Relaxed structures: Ag2InO4

In Ag2InO4, a fraction x of the In atoms was replaced by Ga. Every composition used one cell of 14 atoms with 2 of these sites, and the atoms and the lattice relaxed.

Ag2InO4 (I41/a), relaxed in SG4 (VASP):
{"group": "I4_1/a", "origin": 2, "cell": {"a": 5.774, "c": 9.965}, "sites": [["Ag", "8d", 0, 0, 0.5], ["In", "4a", 0, 0.25, 0.125], ["O", "16f", 0.1655, 0.073, 0.3209]]}

Ag4InGaO8 (I-4), unstable to distortion according to a learned potential, relaxed in PBEsol (our DFT code):
{"group": "I-4", "cell": {"a": 5.633, "c": 10.189}, "sites": [["Ag", "8g", 0.0018, 0.7538, 0.1281], ["Ga", "2d", 0, 0.5, 0.75], ["In", "2b", 0, 0, 0.5], ["O", "8g", 0.165, 0.1969, 0.7034], ["O", "8g", 0.1676, 0.322, 0.9537]]}

Ag4InGaO8 (I-4), unstable to distortion according to a learned potential, relaxed in SG4 (VASP):
{"group": "I-4", "cell": {"a": 5.637, "c": 10.143}, "sites": [["Ag", "8g", 0.0019, 0.7537, 0.1281], ["Ga", "2d", 0, 0.5, 0.75], ["In", "2b", 0, 0, 0.5], ["O", "8g", 0.1645, 0.1957, 0.7025], ["O", "8g", 0.166, 0.3228, 0.9527]]}

Ag4InGaO8 (I-4), unstable to distortion according to a learned potential, relaxed in HSE06 (our DFT code):
{"group": "I-4", "cell": {"a": 5.626, "c": 10.499}, "sites": [["Ag", "8g", 0.0005, 0.2464, 0.1301], ["Ga", "2d", 0, 0.5, 0.75], ["In", "2b", 0, 0, 0.5], ["O", "8g", 0.1669, 0.2034, 0.7093], ["O", "8g", 0.1793, 0.3052, 0.9627]]}

Ag2GaO4 (I41/a), unstable to distortion according to a learned potential, relaxed in HSE06 (our DFT code):
{"group": "I4_1/a", "origin": 2, "cell": {"a": 5.514, "c": 10.774}, "sites": [["Ag", "8d", 0, 0, 0.5], ["Ga", "4a", 0, 0.25, 0.125], ["O", "16f", 0.1812, 0.4563, 0.9074]]}
